Relaxed crystal structures

Pt3Tl2 (P63/mmc), relaxed in r2SCAN:
{"group": "P6_3/mmc", "cell": {"a": 5.688, "c": 14.02}, "sites": [["Pt", "12k", 0.166, 0.332, 0.0866], ["Tl", "2b", 0, 0, 0.25], ["Tl", "2c", "1/3", "2/3", 0.25], ["Tl", "4f", "1/3", "2/3", 0.592]]}
